Relaxed structures from a DFT study of an adlayer of atomic H on Mo/N-terminated β-Mo2N(001)

They can include metastable forms and reference structures, such as a clean host or a free molecule. Learned potentials proposed many of the starting structures, and made any amorphous part.

A slab (H25Mo72N36), relaxed in rev-vdW-DF2 with the first 72 atoms held:
133
Lattice="12.0037 0 0 -3.0009 9.0027 0 0 0 25" pbc="T T F"
Mo 1.511 1.5 6
Mo 7.512 1.5 6
Mo -1.49 4.501 6
Mo 4.511 4.501 6
Mo 1.51 7.502 6
Mo 7.512 7.502 6
N 0.01 0 6.094
N 6.012 0 6.094
N 3.011 3.001 6.094
N 9.013 3.001 6.094
N 0.01 6.002 6.094
N 6.012 6.002 6.094
Mo 4.511 1.5 6.188
Mo 10.513 1.5 6.188
Mo 1.511 4.501 6.188
Mo 7.512 4.501 6.188
Mo -1.49 7.502 6.188
Mo 4.511 7.502 6.188
Mo 3.011 0 7.997
Mo 9.013 0 7.997
Mo 0.01 3.001 7.997
Mo 6.012 3.001 7.997
Mo 3.011 6.002 7.997
Mo 9.013 6.002 7.997
N 1.511 1.5 8.091
N 7.512 1.5 8.091
N -1.49 4.501 8.091
N 4.511 4.501 8.091
N 1.51 7.502 8.091
N 7.512 7.502 8.091
Mo 0.01 0 8.185
Mo 6.012 0 8.185
Mo 3.011 3.001 8.185
Mo 9.013 3.001 8.185
Mo 0.01 6.002 8.185
Mo 6.012 6.002 8.185
Mo 4.511 1.5 9.993
Mo 10.513 1.5 9.993
Mo 1.511 4.501 9.993
Mo 7.512 4.501 9.993
Mo -1.49 7.502 9.993
Mo 4.511 7.502 9.993
N 3.011 0 10.088
N 9.013 0 10.088
N 0.01 3.001 10.088
N 6.012 3.001 10.088
N 3.011 6.002 10.088
N 9.013 6.002 10.088
Mo 1.511 1.5 10.182
Mo 7.512 1.5 10.182
Mo -1.49 4.501 10.182
Mo 4.511 4.501 10.182
Mo 1.51 7.502 10.182
Mo 7.512 7.502 10.182
Mo 0.01 0 11.99
Mo 6.012 0 11.99
Mo 3.011 3.001 11.99
Mo 9.013 3.001 11.99
Mo 0.01 6.002 11.99
Mo 6.012 6.002 11.99
N 4.511 1.5 12.084
N 10.513 1.5 12.084
N 1.511 4.501 12.084
N 7.512 4.501 12.084
N -1.49 7.502 12.084
N 4.511 7.502 12.084
Mo 3.011 0 12.178
Mo 9.013 0 12.178
Mo 0.01 3.001 12.178
Mo 6.012 3.001 12.178
Mo 3.011 6.002 12.178
Mo 9.013 6.002 12.178
N 6.016 0.008 14.003
N 3.02 2.997 14.037
N 9.029 3.009 14.031
N 0.008 5.989 13.997
N 6.015 5.996 14.016
Mo 1.487 7.499 14.019
Mo 1.502 1.499 14.077
Mo 7.51 1.508 14.051
Mo 7.482 7.51 14.122
N -3 9.001 14.054
Mo 4.528 1.508 14.225
Mo -1.455 4.528 14.223
Mo 1.52 4.479 14.238
Mo 4.543 4.499 14.159
Mo 7.506 4.457 14.229
Mo -1.488 7.501 14.216
Mo 4.498 7.519 14.222
Mo 10.505 1.51 14.255
Mo 8.897 0.04 16.049
Mo 3.002 6.044 15.973
Mo 0.213 0.041 16.137
Mo 2.885 2.841 16.146
Mo 0.072 2.947 16.084
Mo 6.057 2.947 16.089
Mo 5.958 5.973 16.079
Mo -0.044 6.082 16.147
Mo 9.034 6.055 16.075
N 1.569 7.532 16.088
Mo 0.012 8.986 16.11
Mo 6.069 0.061 16.162
H 10.515 1.585 16.242
Mo 8.881 2.887 16.166
H 1.443 4.484 16.232
H 7.481 4.479 16.25
H 4.51 1.462 16.296
H 4.497 7.499 16.282
N 7.454 7.506 16.292
N 4.49 4.432 16.356
N 10.507 4.484 16.409
N 1.54 1.445 16.991
N 7.471 1.483 16.971
H -2.312 7.484 17.07
H -0.46 7.548 17.224
H 7.525 7.896 17.272
H 4.197 4.248 17.351
H 10.412 4.205 17.414
H 2.998 6.062 17.692
H 11.719 0.077 17.825
H -0.051 3.046 17.793
H 5.932 3.106 17.797
H 8.931 5.986 17.789
H 0.312 8.919 17.79
H 6.015 8.861 17.763
H 3.017 3.13 17.884
H 9.038 3.072 17.904
H 0.114 5.974 17.87
H 2.925 8.826 17.872
H 1.525 1.46 18.012
H 7.48 1.48 17.991
H 6.223 5.718 18.036
H 5.651 6.289 18.022

A slab (H25Mo72N36), relaxed in rev-vdW-DF2 with the first 72 atoms held:
133
Lattice="12.0037 0 0 -3.0009 9.0027 0 0 0 25" pbc="T T F"
Mo 1.511 1.5 6
Mo 7.512 1.5 6
Mo -1.49 4.501 6
Mo 4.511 4.501 6
Mo 1.51 7.502 6
Mo 7.512 7.502 6
N 0.01 0 6.094
N 6.012 0 6.094
N 3.011 3.001 6.094
N 9.013 3.001 6.094
N 0.01 6.002 6.094
N 6.012 6.002 6.094
Mo 4.511 1.5 6.188
Mo 10.513 1.5 6.188
Mo 1.511 4.501 6.188
Mo 7.512 4.501 6.188
Mo -1.49 7.502 6.188
Mo 4.511 7.502 6.188
Mo 3.011 0 7.997
Mo 9.013 0 7.997
Mo 0.01 3.001 7.997
Mo 6.012 3.001 7.997
Mo 3.011 6.002 7.997
Mo 9.013 6.002 7.997
N 1.511 1.5 8.091
N 7.512 1.5 8.091
N -1.49 4.501 8.091
N 4.511 4.501 8.091
N 1.51 7.502 8.091
N 7.512 7.502 8.091
Mo 0.01 0 8.185
Mo 6.012 0 8.185
Mo 3.011 3.001 8.185
Mo 9.013 3.001 8.185
Mo 0.01 6.002 8.185
Mo 6.012 6.002 8.185
Mo 4.511 1.5 9.993
Mo 10.513 1.5 9.993
Mo 1.511 4.501 9.993
Mo 7.512 4.501 9.993
Mo -1.49 7.502 9.993
Mo 4.511 7.502 9.993
N 3.011 0 10.088
N 9.013 0 10.088
N 0.01 3.001 10.088
N 6.012 3.001 10.088
N 3.011 6.002 10.088
N 9.013 6.002 10.088
Mo 1.511 1.5 10.182
Mo 7.512 1.5 10.182
Mo -1.49 4.501 10.182
Mo 4.511 4.501 10.182
Mo 1.51 7.502 10.182
Mo 7.512 7.502 10.182
Mo 0.01 0 11.99
Mo 6.012 0 11.99
Mo 3.011 3.001 11.99
Mo 9.013 3.001 11.99
Mo 0.01 6.002 11.99
Mo 6.012 6.002 11.99
N 4.511 1.5 12.084
N 10.513 1.5 12.084
N 1.511 4.501 12.084
N 7.512 4.501 12.084
N -1.49 7.502 12.084
N 4.511 7.502 12.084
Mo 3.011 0 12.178
Mo 9.013 0 12.178
Mo 0.01 3.001 12.178
Mo 6.012 3.001 12.178
Mo 3.011 6.002 12.178
Mo 9.013 6.002 12.178
N 0.012 0.009 13.993
N 5.985 0.006 14.037
Mo 7.514 1.502 14.027
N 3.01 2.997 14.025
N 9.002 2.997 13.987
Mo -1.471 4.509 14.025
N 0.025 6.01 13.993
Mo 4.531 4.478 14.068
N 6.008 6.016 14.098
Mo 1.508 1.456 14.187
Mo 4.54 1.549 14.231
Mo 10.487 1.514 14.23
Mo 1.519 4.472 14.227
Mo 7.491 4.475 14.238
Mo 1.516 7.438 14.23
Mo -1.5 7.496 14.218
Mo 7.544 7.514 14.161
Mo 4.509 7.57 14.228
Mo -0.029 3.031 15.988
Mo 9.089 6.003 16.023
Mo 8.97 0.106 16.064
Mo 8.968 2.986 16.142
N 10.502 4.498 16.127
Mo -0.045 6.078 16.149
H 4.473 7.956 16.117
Mo -2.947 8.928 16.132
Mo -0.007 8.966 16.083
Mo 6.071 0.272 16.157
H 10.54 1.558 16.245
Mo 6.024 3.042 16.151
Mo 3.071 3.091 16.167
H 7.522 4.449 16.236
H 1.444 4.5 16.226
Mo 3.081 5.892 16.175
Mo 5.716 5.938 16.193
H 4.468 1.553 16.331
N 7.386 7.546 16.322
N 1.511 1.509 16.434
N 1.636 7.49 16.413
N 7.543 1.599 16.94
N 4.508 4.38 16.989
H -2.415 7.442 17.096
H -0.6 7.532 17.132
H 4.438 6.648 17.296
H 7.387 7.205 17.312
H 1.755 7.734 17.422
H 1.561 1.683 17.46
H -0.08 3.081 17.7
H 9.044 5.91 17.737
H 3.046 0.039 17.797
H 6.129 3.13 17.843
H 6.037 8.934 17.765
H 5.911 0.101 17.897
H 2.835 2.985 17.896
H 9.179 3.141 17.851
H 2.758 5.856 17.854
H 6.219 5.879 17.864
H 0.016 5.96 17.875
H 8.95 8.996 17.866
H 7.555 1.591 17.96
H 4.497 4.394 18.008

A slab (H25Mo72N36), relaxed in rev-vdW-DF2 with the first 72 atoms held:
133
Lattice="12.0037 0 0 -3.0009 9.0027 0 0 0 25" pbc="T T F"
Mo 1.511 1.5 6
Mo 7.512 1.5 6
Mo -1.49 4.501 6
Mo 4.511 4.501 6
Mo 1.51 7.502 6
Mo 7.512 7.502 6
N 0.01 0 6.094
N 6.012 0 6.094
N 3.011 3.001 6.094
N 9.013 3.001 6.094
N 0.01 6.002 6.094
N 6.012 6.002 6.094
Mo 4.511 1.5 6.188
Mo 10.513 1.5 6.188
Mo 1.511 4.501 6.188
Mo 7.512 4.501 6.188
Mo -1.49 7.502 6.188
Mo 4.511 7.502 6.188
Mo 3.011 0 7.997
Mo 9.013 0 7.997
Mo 0.01 3.001 7.997
Mo 6.012 3.001 7.997
Mo 3.011 6.002 7.997
Mo 9.013 6.002 7.997
N 1.511 1.5 8.091
N 7.512 1.5 8.091
N -1.49 4.501 8.091
N 4.511 4.501 8.091
N 1.51 7.502 8.091
N 7.512 7.502 8.091
Mo 0.01 0 8.185
Mo 6.012 0 8.185
Mo 3.011 3.001 8.185
Mo 9.013 3.001 8.185
Mo 0.01 6.002 8.185
Mo 6.012 6.002 8.185
Mo 4.511 1.5 9.993
Mo 10.513 1.5 9.993
Mo 1.511 4.501 9.993
Mo 7.512 4.501 9.993
Mo -1.49 7.502 9.993
Mo 4.511 7.502 9.993
N 3.011 0 10.088
N 9.013 0 10.088
N 0.01 3.001 10.088
N 6.012 3.001 10.088
N 3.011 6.002 10.088
N 9.013 6.002 10.088
Mo 1.511 1.5 10.182
Mo 7.512 1.5 10.182
Mo -1.49 4.501 10.182
Mo 4.511 4.501 10.182
Mo 1.51 7.502 10.182
Mo 7.512 7.502 10.182
Mo 0.01 0 11.99
Mo 6.012 0 11.99
Mo 3.011 3.001 11.99
Mo 9.013 3.001 11.99
Mo 0.01 6.002 11.99
Mo 6.012 6.002 11.99
N 4.511 1.5 12.084
N 10.513 1.5 12.084
N 1.511 4.501 12.084
N 7.512 4.501 12.084
N -1.49 7.502 12.084
N 4.511 7.502 12.084
Mo 3.011 0 12.178
Mo 9.013 0 12.178
Mo 0.01 3.001 12.178
Mo 6.012 3.001 12.178
Mo 3.011 6.002 12.178
Mo 9.013 6.002 12.178
N 0.006 0.012 14.024
N 3.023 3.003 14.049
N 9.021 3.009 14.027
N 0.007 6 13.999
N 6.013 5.998 14.015
Mo 7.503 7.508 13.976
N 2.997 9.002 14.028
Mo 1.502 1.491 14.087
Mo 7.502 1.508 14.055
Mo 1.471 7.489 14.142
Mo 4.519 1.5 14.24
Mo 10.498 1.519 14.236
Mo -1.457 4.528 14.194
Mo 1.522 4.479 14.239
Mo 4.56 4.502 14.197
Mo 7.517 4.468 14.232
Mo -1.5 7.506 14.221
Mo 4.493 7.527 14.221
Mo 8.985 0 16.043
Mo 3.036 6.002 15.976
Mo 8.997 6.091 16.047
N 7.455 7.538 16.037
Mo 2.941 0.014 16.121
Mo 0.056 2.942 16.086
Mo 6.065 2.95 16.09
Mo 5.974 5.979 16.08
Mo -0.082 6.059 16.142
Mo 0.094 0.007 16.158
Mo 6.131 0.117 16.157
Mo 2.855 2.833 16.164
Mo 8.896 2.881 16.154
H 1.431 4.441 16.241
H 7.456 4.511 16.248
H 4.48 1.493 16.288
H 10.561 1.511 16.251
N 1.567 7.527 16.348
H 4.571 7.502 16.264
N 4.495 4.434 16.401
N 10.48 4.483 16.391
N 1.46 1.439 16.993
N 7.535 1.477 16.967
H -0.69 7.536 17.081
H 9.454 7.519 17.214
H 4.234 4.203 17.39
H 10.38 4.243 17.404
H 1.651 7.618 17.383
H 3.039 6.006 17.701
H 6.119 8.778 17.735
H -0.087 3.051 17.791
H 5.964 3.091 17.8
H 8.859 6.032 17.761
H 0.16 8.98 17.817
H 8.651 8.995 17.835
H 2.998 3.082 17.904
H 9.045 3.087 17.893
H 0.029 5.951 17.874
H 2.978 8.907 17.89
H 1.455 1.456 18.013
H 7.54 1.475 17.988
H 6.336 5.783 18.022
H 5.773 6.363 18.02

A slab (H25Mo72N36), relaxed in rev-vdW-DF2 with the first 72 atoms held:
133
Lattice="12.0037 0 0 -3.0009 9.0027 0 0 0 25" pbc="T T F"
Mo 1.511 1.5 6
Mo 7.512 1.5 6
Mo -1.49 4.501 6
Mo 4.511 4.501 6
Mo 1.51 7.502 6
Mo 7.512 7.502 6
N 0.01 0 6.094
N 6.012 0 6.094
N 3.011 3.001 6.094
N 9.013 3.001 6.094
N 0.01 6.002 6.094
N 6.012 6.002 6.094
Mo 4.511 1.5 6.188
Mo 10.513 1.5 6.188
Mo 1.511 4.501 6.188
Mo 7.512 4.501 6.188
Mo -1.49 7.502 6.188
Mo 4.511 7.502 6.188
Mo 3.011 0 7.997
Mo 9.013 0 7.997
Mo 0.01 3.001 7.997
Mo 6.012 3.001 7.997
Mo 3.011 6.002 7.997
Mo 9.013 6.002 7.997
N 1.511 1.5 8.091
N 7.512 1.5 8.091
N -1.49 4.501 8.091
N 4.511 4.501 8.091
N 1.51 7.502 8.091
N 7.512 7.502 8.091
Mo 0.01 0 8.185
Mo 6.012 0 8.185
Mo 3.011 3.001 8.185
Mo 9.013 3.001 8.185
Mo 0.01 6.002 8.185
Mo 6.012 6.002 8.185
Mo 4.511 1.5 9.993
Mo 10.513 1.5 9.993
Mo 1.511 4.501 9.993
Mo 7.512 4.501 9.993
Mo -1.49 7.502 9.993
Mo 4.511 7.502 9.993
N 3.011 0 10.088
N 9.013 0 10.088
N 0.01 3.001 10.088
N 6.012 3.001 10.088
N 3.011 6.002 10.088
N 9.013 6.002 10.088
Mo 1.511 1.5 10.182
Mo 7.512 1.5 10.182
Mo -1.49 4.501 10.182
Mo 4.511 4.501 10.182
Mo 1.51 7.502 10.182
Mo 7.512 7.502 10.182
Mo 0.01 0 11.99
Mo 6.012 0 11.99
Mo 3.011 3.001 11.99
Mo 9.013 3.001 11.99
Mo 0.01 6.002 11.99
Mo 6.012 6.002 11.99
N 4.511 1.5 12.084
N 10.513 1.5 12.084
N 1.511 4.501 12.084
N 7.512 4.501 12.084
N -1.49 7.502 12.084
N 4.511 7.502 12.084
Mo 3.011 0 12.178
Mo 9.013 0 12.178
Mo 0.01 3.001 12.178
Mo 6.012 3.001 12.178
Mo 3.011 6.002 12.178
Mo 9.013 6.002 12.178
N 0.015 0.011 14
Mo 7.506 1.505 14.05
N 3.003 2.997 14.026
N 9.026 3.021 14.047
Mo -1.459 4.536 13.997
N 0.043 6.018 13.995
N 5.996 0.02 14.054
Mo 4.525 4.479 14.074
N 6.003 6.015 14.094
Mo 7.533 7.51 14.134
Mo 1.479 1.49 14.235
Mo 4.523 1.547 14.228
Mo 10.477 1.468 14.2
Mo 1.53 4.483 14.239
Mo 7.48 4.498 14.203
Mo -1.494 7.494 14.209
Mo 1.516 7.454 14.231
Mo 4.513 7.565 14.225
Mo 8.98 0.083 16.038
Mo 8.989 2.949 16.04
Mo 9.089 6.011 16.01
H 10.703 1.24 16.122
Mo -0.109 2.996 16.107
Mo 6.032 3.045 16.146
N -1.511 4.548 16.076
Mo -0.025 6.091 16.146
H 4.448 7.982 16.109
Mo -2.908 8.908 16.143
Mo 0.007 8.963 16.088
Mo 6.08 0.315 16.173
Mo 3.075 3.092 16.172
H 1.35 4.467 16.225
H 7.464 4.486 16.191
Mo 3.083 5.88 16.165
Mo 5.721 5.932 16.189
N 7.404 7.528 16.308
H 4.476 1.554 16.356
N 1.662 7.502 16.41
N 1.521 1.499 16.474
N 7.593 1.631 16.924
N 4.515 4.379 16.987
H -2.377 7.431 17.102
H -0.563 7.525 17.152
H 10.498 2.598 17.268
H 4.47 6.661 17.283
H 7.374 7.227 17.309
H 1.813 7.728 17.418
H 1.647 1.676 17.492
H 9.035 5.843 17.725
H 6.072 8.953 17.746
H 3.083 0.021 17.803
H 6.165 3.15 17.84
H 0.023 3.188 17.807
H 2.762 5.842 17.846
H 5.975 0.1 17.914
H 7.629 1.626 17.949
H 2.853 2.993 17.907
H 6.245 5.863 17.854
H 0.031 5.965 17.873
H 8.954 8.99 17.872
H 4.506 4.396 18.006
